Relaxed structures: Pm-3m CsAu(110) on P3221 SiO2(10-11)

4 cells of CsAu(110) on 3 of SiO2(10-11), with [1-11] along [2-1-1-3]; the film is strained by +0.3% and −0.5% in the plane and +0.1% along its normal. The learned potential PET-MAD placed the film on the substrate, for up to three pairs of terminations. DFT then relaxed up to 6 Å on each side of the interface, with the rest of the substrate held and the rest of the film rigid, and the same atoms of each slab alone.

The interface (32 Au, 32 Cs, 108 O and 54 Si atoms), relaxed in r2SCAN+rVV10:
226
Lattice="2.437 6.8404 0 -12.185 6.8404 0 0 0 56" pbc="T T F"
O -8.968 6.982 6.937
O -4.094 6.982 6.937
O 0.78 6.982 6.937
O -6.568 5.485 7.084
O -1.694 5.485 7.084
O -9.005 12.325 7.084
Si -7.606 6.693 7.547
Si -2.732 6.693 7.547
Si 2.142 6.693 7.547
O -3.172 3.316 7.669
O -10.483 10.157 7.669
O -5.609 10.157 7.669
Si -6.869 4.304 8.127
Si -1.995 4.304 8.127
Si -9.306 11.144 8.127
O -11.675 7.887 8.281
O -6.801 7.887 8.281
O -1.927 7.887 8.281
Si -4.204 2.579 8.674
Si 0.67 2.579 8.674
O -5.615 3.442 8.691
O -0.741 3.442 8.691
Si -6.641 9.419 8.674
O -8.052 10.282 8.691
O -7.765 5.482 9.126
O -2.891 5.482 9.126
O -10.202 12.323 9.126
O -3.419 2.608 10.124
O -10.73 9.449 10.124
O -5.856 9.449 10.124
Si -8.576 5.924 10.516
Si -3.702 5.924 10.516
Si 1.172 5.924 10.516
O -8.772 7.538 10.495
O -3.898 7.538 10.495
O 0.976 7.538 10.495
O -5.158 5.261 10.717
O -0.284 5.261 10.717
O -7.595 12.101 10.717
Si -2.355 1.904 11.134
Si -9.666 8.745 11.134
Si -4.792 8.745 11.134
O -1.33 3.045 11.713
O -7.618 5.372 11.692
O -2.744 5.372 11.692
O -8.641 9.886 11.713
O -3.767 9.886 11.713
O -10.055 12.213 11.692
Si -6.179 4.657 11.839
Si -1.305 4.657 11.839
Si -8.616 11.497 11.839
O -10.51 8.105 12.349
O -5.636 8.105 12.349
O -0.762 8.105 12.349
O -5.636 5.041 13.308
O -0.762 5.041 13.308
O -8.073 11.881 13.308
Si -11.053 8.488 13.818
Si -6.179 8.488 13.818
Si -1.305 8.488 13.818
O -3.767 3.26 13.944
O 1.107 3.26 13.944
O -6.204 10.1 13.944
O -0.345 1.033 14.013
O -7.656 7.874 14.013
O -2.782 7.874 14.013
Si -4.701 4.455 14.489
Si 0.173 4.455 14.489
Si -7.138 11.295 14.489
O -8.641 5.65 15.034
O -3.767 5.65 15.034
O 1.107 5.65 15.034
O -10.093 7.877 14.966
O -5.219 7.877 14.966
O -0.345 7.877 14.966
Si -8.616 7.262 15.161
Si -3.742 7.262 15.161
Si 1.132 7.262 15.161
O -5.636 3.869 15.671
O -0.762 3.869 15.671
O -8.073 10.709 15.671
O -0.762 0.805 16.629
O -8.073 7.645 16.629
O -3.199 7.645 16.629
Si -6.179 4.253 17.139
Si -1.305 4.253 17.139
Si -8.616 11.093 17.139
O -2.782 3.638 17.334
O -6.204 5.864 17.266
O -1.33 5.864 17.266
O -10.093 10.478 17.334
O -5.219 10.478 17.334
O -8.641 12.705 17.266
Si -12.012 7.059 17.811
Si -7.138 7.059 17.811
Si -2.264 7.059 17.811
O -5.219 3.641 18.287
O -0.345 3.641 18.287
O -7.656 10.481 18.287
O -11.078 8.255 18.356
O -6.204 8.255 18.356
O -1.33 8.255 18.356
Si -3.742 3.026 18.482
Si -11.053 9.866 18.482
Si -6.179 9.866 18.482
O -8.073 6.474 18.992
O -3.199 6.474 18.992
O 1.675 6.474 18.992
O -3.199 3.41 19.951
O -10.51 10.25 19.951
O -5.636 10.25 19.951
Si -8.61 6.811 20.492
Si 1.133 6.774 20.479
Si -3.688 6.875 20.464
O -1.386 1.547 20.592
O -5.165 6.244 20.641
O -8.762 8.405 20.613
O -3.758 8.491 20.643
O -0.308 6.062 20.676
O -10.001 6.056 20.762
Si -2.341 2.719 21.139
Si -9.682 9.601 21.183
Si -4.713 9.7 21.151
O -2.748 6.213 21.589
O 2.138 6.201 21.594
O -7.551 6.341 21.645
O -8.701 10.75 21.728
O -1.451 3.9 21.775
O -6.244 4.071 21.771
Si -1.299 5.513 21.837
Si -6.106 5.685 21.808
Si -8.619 12.355 21.878
O -3.384 2.008 22.153
O -10.687 9.028 22.315
O -5.707 9.095 22.274
O -0.801 5.913 23.299
O -5.316 6.132 23.261
O -8.18 12.678 23.377
O -3.066 8.245 23.602
Si -1.602 9.015 23.611
Si -6.361 9.405 23.735
O -4.149 3.785 23.821
O -7.874 8.883 23.83
Si -11.245 9.334 23.812
O -0.548 1.888 24.003
O 0.977 4.094 24.035
Si -4.327 7.408 24.138
O -6.266 10.954 24.086
Si -0.004 5.303 24.604
Si -7.221 12.207 24.612
Si -4.888 4.945 24.652
O -8.567 6.572 24.742
O -5.42 8.44 24.699
O -0.68 8.407 24.77
O -10.243 8.658 24.929
O -3.889 6.199 25.12
O 1.055 6.487 25.069
Si -8.665 8.157 25.085
Si -1.525 1.274 25.192
O -5.98 4.515 25.632
O -0.875 4.836 25.816
O -7.939 11.905 25.978
Au -7.549 8.306 27.128
Cs -10.333 10.929 27.075
Au -1.215 2.311 27.246
Cs -7.9 4.457 27.497
Cs -2.067 6.717 27.471
Cs -10.76 7.161 27.927
Au -5.732 8.054 28.987
Au -0.968 3.738 29.458
Cs -5.731 4.956 30.946
Au -3.832 7.898 30.864
Au -9.375 5.281 31.024
Au -2.121 5.637 31.047
Au 0.549 1.933 31.097
Cs -3.005 1.927 31.227
Cs 1.651 5.35 31.221
Cs -8.086 8.677 31.21
Au -4.404 3.559 34.117
Cs -0.749 3.559 34.117
Cs -10.497 6.98 34.117
Au -6.841 6.98 34.117
Cs -3.186 6.98 34.117
Au 0.47 6.98 34.117
Au -9.278 10.4 34.117
Cs -5.623 10.4 34.117
Cs -3.186 1.849 37.097
Au 0.47 1.849 37.097
Au -9.278 5.27 37.097
Cs -5.623 5.27 37.097
Au -1.967 5.27 37.097
Cs 1.688 5.27 37.097
Cs -8.06 8.69 37.097
Au -4.404 8.69 37.097
Au -4.404 3.559 40.078
Cs -0.749 3.559 40.078
Cs -10.497 6.98 40.078
Au -6.841 6.98 40.078
Cs -3.186 6.98 40.078
Au 0.47 6.98 40.078
Au -9.278 10.4 40.078
Cs -5.623 10.4 40.078
Cs -3.186 1.849 43.058
Au 0.47 1.849 43.058
Au -9.278 5.27 43.058
Cs -5.623 5.27 43.058
Au -1.967 5.27 43.058
Cs 1.688 5.27 43.058
Cs -8.06 8.69 43.058
Au -4.404 8.69 43.058
Cs -0.744 3.56 45.984
Cs -10.492 6.981 45.984
Cs -3.181 6.981 45.984
Cs -5.618 10.401 45.984
Au -4.401 3.561 46.075
Au -6.838 6.982 46.075
Au 0.473 6.982 46.075
Au -9.275 10.402 46.075
Au 0.473 1.849 48.859
Au -9.275 5.269 48.859
Au -1.964 5.269 48.859
Au -4.401 8.689 48.859
Cs -3.178 1.846 49.042
Cs -5.615 5.266 49.042
Cs 1.696 5.266 49.042
Cs -8.052 8.686 49.042

The strained slab of Pm-3m CsAu(110) alone (32 Au and 32 Cs atoms), relaxed in r2SCAN+rVV10:
64
Lattice="2.437 6.8404 0 -12.185 6.8404 0 0 0 34.56" pbc="T T F"
Cs -0.785 3.502 6.825
Cs -10.533 6.922 6.825
Cs -3.222 6.922 6.825
Cs -5.659 10.342 6.825
Au -4.445 3.505 7.008
Au -6.882 6.925 7.008
Au 0.429 6.925 7.008
Au -9.319 10.345 7.008
Au 0.426 1.795 9.793
Au -2.011 5.215 9.793
Au -4.448 8.636 9.793
Au -6.885 12.056 9.793
Cs -5.665 5.215 9.884
Cs 1.646 5.215 9.884
Cs -8.102 8.635 9.884
Cs -0.791 8.635 9.884
Au -4.447 3.506 12.81
Cs -0.792 3.506 12.81
Cs -10.54 6.926 12.81
Au -6.884 6.926 12.81
Cs -3.229 6.926 12.81
Au 0.427 6.926 12.81
Au -9.321 10.347 12.81
Cs -5.666 10.347 12.81
Au 0.427 1.796 15.791
Cs -5.666 5.216 15.791
Au -2.01 5.216 15.791
Cs 1.645 5.216 15.791
Cs -8.103 8.636 15.791
Au -4.447 8.636 15.791
Cs -0.792 8.636 15.791
Au -6.884 12.057 15.791
Au -4.447 3.506 18.771
Cs -0.792 3.506 18.771
Cs -10.54 6.926 18.771
Au -6.884 6.926 18.771
Cs -3.229 6.926 18.771
Au 0.427 6.926 18.771
Au -9.321 10.347 18.771
Cs -5.666 10.347 18.771
Au 0.427 1.796 21.752
Cs -5.666 5.216 21.752
Au -2.01 5.216 21.752
Cs 1.645 5.216 21.752
Cs -8.103 8.636 21.752
Au -4.447 8.636 21.752
Cs -0.792 8.636 21.752
Au -6.884 12.057 21.752
Cs -0.788 3.507 24.677
Cs -10.536 6.927 24.677
Cs -3.224 6.927 24.677
Cs -5.662 10.348 24.677
Au -4.444 3.508 24.768
Au -6.881 6.928 24.768
Au 0.43 6.928 24.768
Au -9.318 10.348 24.768
Au 0.429 1.795 27.552
Au -2.007 5.216 27.552
Au -4.444 8.636 27.552
Au -6.881 12.056 27.552
Cs -5.658 5.213 27.735
Cs 1.653 5.213 27.735
Cs -8.095 8.633 27.735
Cs -0.784 8.633 27.735

The interface (32 Au, 32 Cs, 108 O and 54 Si atoms), relaxed in r2SCAN+rVV10:
226
Lattice="2.437 6.8404 0 -12.185 6.8404 0 0 0 57.6" pbc="T T F"
O -0.618 2.595 6.622
O -7.929 9.435 6.622
O -3.055 9.435 6.622
Si -1.241 3.105 7.916
Si -8.552 9.945 7.916
Si -3.678 9.945 7.916
O -6.097 4.836 8.115
O -1.223 4.836 8.115
O -8.534 11.677 8.115
O -2.802 2.795 8.303
O -10.113 9.635 8.303
O -5.239 9.635 8.303
Si -6.719 5.871 9.078
Si -1.845 5.871 9.078
Si -9.156 12.712 9.078
O -11.034 7.322 9.174
O -6.16 7.322 9.174
O -1.286 7.322 9.174
O -0.416 2.668 9.311
O -7.727 9.509 9.311
O -2.853 9.509 9.311
Si -3.779 2.146 9.365
Si -11.091 8.986 9.365
Si -6.216 8.986 9.365
O -8.015 5.514 9.92
O -3.141 5.514 9.92
O 1.733 5.514 9.92
O -3.243 2.411 10.872
O -10.554 9.251 10.872
O -5.68 9.251 10.872
Si -8.625 5.906 11.394
Si -3.751 5.906 11.394
Si 1.123 5.906 11.394
O -5.261 5.304 11.489
O -0.387 5.304 11.489
O -8.641 7.499 11.497
O -3.767 7.499 11.497
O 1.107 7.499 11.497
O -7.698 12.145 11.489
Si -2.279 1.862 12.023
Si -9.59 8.702 12.023
Si -4.716 8.702 12.023
O -7.673 5.252 12.51
O -2.799 5.252 12.51
O -10.11 12.092 12.51
O -1.33 3.045 12.569
O -8.641 9.886 12.569
O -3.767 9.886 12.569
Si -6.179 4.657 12.695
Si -1.305 4.657 12.695
Si -8.616 11.497 12.695
O -10.51 8.105 13.205
O -5.636 8.105 13.205
O -0.762 8.105 13.205
O -5.636 5.041 14.164
O -0.762 5.041 14.164
O -8.073 11.881 14.164
Si -11.053 8.488 14.674
Si -6.179 8.488 14.674
Si -1.305 8.488 14.674
O -3.767 3.26 14.8
O 1.107 3.26 14.8
O -6.204 10.1 14.8
O -0.345 1.033 14.869
O -7.656 7.874 14.869
O -2.782 7.874 14.869
Si -4.701 4.455 15.345
Si 0.173 4.455 15.345
Si -7.138 11.295 15.345
O -10.093 7.877 15.822
O -5.219 7.877 15.822
O -0.345 7.877 15.822
O -8.641 5.65 15.89
O -3.767 5.65 15.89
O 1.107 5.65 15.89
Si -8.616 7.262 16.017
Si -3.742 7.262 16.017
Si 1.132 7.262 16.017
O -5.636 3.869 16.527
O -0.762 3.869 16.527
O -8.073 10.709 16.527
O -0.762 0.805 17.485
O -8.073 7.645 17.485
O -3.199 7.645 17.485
Si -6.179 4.253 17.995
Si -1.305 4.253 17.995
Si -8.616 11.093 17.995
O -6.204 5.864 18.122
O -1.33 5.864 18.122
O -8.641 12.705 18.122
O -2.782 3.638 18.19
O -10.093 10.478 18.19
O -5.219 10.478 18.19
Si -12.012 7.059 18.667
Si -7.138 7.059 18.667
Si -2.264 7.059 18.667
O -5.219 3.641 19.143
O -0.345 3.641 19.143
O -7.656 10.481 19.143
O -11.078 8.255 19.212
O -6.204 8.255 19.212
O -1.33 8.255 19.212
Si -3.742 3.026 19.338
Si -11.053 9.866 19.338
Si -6.179 9.866 19.338
O -8.073 6.474 19.848
O -3.199 6.474 19.848
O 1.675 6.474 19.848
O -3.199 3.41 20.807
O -10.51 10.25 20.807
O -5.636 10.25 20.807
Si -3.946 6.935 21.222
O -0.432 6.265 21.328
Si 1.075 6.855 21.276
O -5.388 6.33 21.362
Si -8.353 6.847 21.404
O -1.345 1.594 21.511
O -8.553 8.484 21.472
O -9.961 6.345 21.593
O -3.81 8.504 21.577
Si -2.297 2.819 21.992
Si -9.522 9.658 21.972
Si -4.72 9.8 22.064
O -1.316 4.029 22.412
O -6.219 4.211 22.398
O -8.586 10.91 22.384
Si -1.29 5.614 22.537
O -2.888 6.22 22.535
O 2.001 6.198 22.607
Si -6.545 5.827 22.676
Si -8.437 12.462 22.676
O -3.237 2.314 23.188
O -10.436 9.213 23.228
O -5.665 9.396 23.3
O -0.44 6.009 23.847
O -5.334 6.284 23.795
O -7.719 5.655 23.898
Si -3.811 6.046 24.115
O -10.386 5.935 24.153
Si 1.137 5.971 24.225
O -3.312 4.577 24.493
Si -3.59 2.977 24.647
Si -10.761 9.759 24.738
O -10.505 11.392 24.666
Si -6.189 9.387 24.849
Si -8.937 5.571 24.916
O -7.518 8.481 24.874
O -0.136 2.753 25.059
O -3.143 7.11 25.055
O 1.508 7.178 25.132
O -2.675 9.626 25.071
O -6.599 10.87 25.391
O -2.595 2.336 25.716
O -5.035 8.781 25.793
O -9.854 9.063 25.837
Si -1.072 1.767 25.988
Si -3.443 8.47 25.979
O -8.861 6.615 26.13
Si -8.47 8.226 26.214
O -0.802 1.621 27.5
O -2.998 8.3 27.451
O -7.807 8.646 27.555
Cs -3.345 2.857 28.752
Cs -5.446 7.364 28.785
Cs -7.563 10.543 29.535
Cs -12.021 7.201 29.708
Au -6.346 4.329 30.43
Au -0.401 3.634 30.745
Au -8.506 7.049 30.676
Au -2.73 4.245 32.042
Au -4.708 5.85 32.322
Au -6.475 7.815 32.419
Cs -2.791 8.75 32.867
Au -1.417 2.088 33.035
Au -8.875 12.269 33.015
Cs -10.105 8.864 33.103
Cs -8.01 4.805 33.233
Cs -0.081 5.659 33.348
Cs -2.832 3.612 36.08
Au 0.824 3.612 36.08
Au -8.924 7.032 36.08
Cs -5.269 7.032 36.08
Au -1.613 7.032 36.08
Cs 2.042 7.032 36.08
Cs -7.706 10.452 36.08
Au -4.05 10.452 36.08
Au -1.613 1.901 39.06
Cs -7.706 5.322 39.06
Au -4.05 5.322 39.06
Cs -0.395 5.322 39.06
Cs -10.143 8.742 39.06
Au -6.487 8.742 39.06
Cs -2.832 8.742 39.06
Au -8.924 12.162 39.06
Cs -2.832 3.612 42.041
Au 0.824 3.612 42.041
Au -8.924 7.032 42.041
Cs -5.269 7.032 42.041
Au -1.613 7.032 42.041
Cs 2.042 7.032 42.041
Cs -7.706 10.452 42.041
Au -4.05 10.452 42.041
Au -1.613 1.901 45.021
Cs -7.706 5.322 45.021
Au -4.05 5.322 45.021
Cs -0.395 5.322 45.021
Cs -10.143 8.742 45.021
Au -6.487 8.742 45.021
Cs -2.832 8.742 45.021
Au -8.924 12.162 45.021
Cs -2.827 3.613 47.946
Cs -5.264 7.033 47.946
Cs 2.047 7.033 47.946
Cs -7.701 10.453 47.946
Au 0.828 3.613 48.038
Au -8.921 7.034 48.038
Au -1.61 7.034 48.038
Au -4.047 10.454 48.038
Au -1.61 1.901 50.822
Au -4.047 5.321 50.822
Au -6.484 8.741 50.822
Au -8.921 12.161 50.822
Cs -7.698 5.318 51.004
Cs -0.387 5.318 51.004
Cs -10.135 8.739 51.004
Cs -2.824 8.739 51.004
